Relaxed structures: Zn0.125Cd0.875Se/MgSe0.75Te0.25 on Zn0.125Cd0.875Se(001)

Each layer is strained to the substrate's lattice, and an alloy is one quasirandom cell.

Bulk MgSe0.75Te0.25, strained in its (001) plane (16 Mg, 12 Se and 4 Te atoms), relaxed in r2SCAN+rVV10:
32
Lattice="8.5659 0 0 0 8.5659 0 0 0 12.1186" pbc="T T T"
Mg 0.117 4.282 0.661
Mg 4.167 4.284 0.693
Mg 0.002 0.001 0.758
Mg 4.254 8.565 0.771
Se 2.117 0.008 2.226
Se 6.427 0.019 2.225
Se 2.125 4.253 2.246
Te 6.44 4.259 2.248
Mg 2.02 6.422 3.631
Mg 2.139 2.117 3.714
Mg 6.515 6.54 3.788
Mg 6.434 2.022 3.871
Se 0.064 2.118 5.26
Se 4.229 2.119 5.252
Se 0.047 6.445 5.274
Te 4.214 6.441 5.279
Mg 0.16 0.004 6.75
Mg 0.114 4.279 6.705
Mg 4.167 4.165 6.819
Mg 4.17 0.116 6.86
Te 6.452 4.278 8.349
Se 2.13 0.023 8.39
Te 6.471 0.033 8.361
Se 2.11 4.262 8.366
Mg 2.138 6.432 9.814
Mg 2.133 2.139 9.864
Mg 6.414 6.434 10.047
Mg 6.45 2.166 10.09
Se 0.075 2.118 11.41
Se 4.225 2.123 11.401
Se 0.062 6.448 11.384
Se 4.209 6.444 11.392

A superlattice of the two layers (20 Cd, 24 Mg, 42 Se, 6 Te and 4 Zn atoms), relaxed in r2SCAN:
96
Lattice="8.5659 0 0 0 8.5659 0 0 0 36.3346" pbc="T T T"
Cd 8.528 4.254 0.629
Zn 8.548 0.049 0.714
Cd 4.323 4.168 0.723
Cd 4.292 0.107 0.777
Se 2.003 0.027 2.13
Se 6.551 0.136 2.208
Se 2.116 4.259 2.175
Se 6.453 4.152 2.291
Cd 2.109 2.13 3.733
Zn 6.471 2.128 3.709
Cd 2.119 6.438 3.667
Cd 6.444 6.448 3.658
Se 4.404 2.131 5.107
Se 8.451 2.143 5.183
Se 4.283 6.424 5.194
Se 8.562 6.418 5.238
Cd 4.301 0.02 6.725
Cd 4.303 4.253 6.735
Cd 8.547 0.014 6.752
Cd 8.548 4.264 6.768
Se 2.146 0.004 8.277
Se 2.141 4.28 8.309
Se 6.424 4.285 8.34
Se 6.417 8.56 8.31
Cd 2.111 2.125 9.861
Cd 6.449 2.124 9.87
Cd 2.108 6.443 9.877
Cd 6.446 6.438 9.884
Se 4.28 2.147 11.37
Se 4.284 6.417 11.402
Se 8.562 2.04 11.47
Se 8.55 6.535 11.503
Cd 4.319 0.015 12.927
Zn 8.535 0.025 12.908
Cd 4.31 4.266 12.943
Cd 8.541 4.271 12.93
Se 2.028 8.565 14.276
Se 6.539 0.105 14.407
Se 2.141 4.289 14.444
Se 6.427 4.175 14.536
Cd 2.136 2.081 15.902
Zn 6.44 2.106 15.902
Cd 2.122 6.49 15.908
Cd 6.447 6.46 15.914
Se 4.394 2.081 17.333
Se 8.462 2.102 17.342
Se 0.008 6.462 17.501
Se 4.277 6.471 17.456
Mg 0.071 4.232 18.765
Mg 4.217 4.248 18.758
Mg 4.319 0.024 18.915
Mg 8.533 0.052 18.897
Se 2.13 0.049 20.303
Se 2.139 4.226 20.282
Se 6.441 0.037 20.411
Te 6.432 4.245 20.395
Mg 2.037 6.418 21.677
Mg 2.14 2.137 21.827
Mg 6.538 6.53 21.913
Mg 6.431 2.035 22.037
Se 0.076 2.124 23.389
Se 4.213 2.125 23.382
Se 0.086 6.436 23.369
Te 4.207 6.434 23.369
Mg 0.123 4.282 24.834
Mg 4.16 4.17 24.939
Mg 0.143 8.561 24.858
Mg 4.154 0.106 24.963
Se 2.119 0.014 26.497
Te 6.453 0.011 26.476
Se 2.114 4.266 26.487
Te 6.449 4.273 26.469
Mg 2.145 6.43 27.936
Mg 2.13 2.133 27.963
Mg 6.425 2.148 28.203
Mg 6.416 6.42 28.183
Se 0.072 2.125 29.507
Se 4.203 2.129 29.53
Se 0.074 6.443 29.5
Se 4.204 6.435 29.522
Mg 0.139 4.279 30.899
Mg 0.034 0.01 30.972
Mg 4.138 4.287 30.963
Mg 4.236 8.56 31.011
Se 6.441 0.022 32.393
Se 2.112 0.008 32.487
Se 2.101 4.27 32.546
Te 6.457 4.267 32.468
Mg 1.98 6.45 33.941
Mg 6.445 2 34.049
Mg 2.1 2.108 33.997
Mg 6.574 6.572 33.968
Se 4.267 2.114 35.394
Se 8.565 2.001 35.515
Te 4.283 6.441 35.459
Se 8.556 6.571 35.588
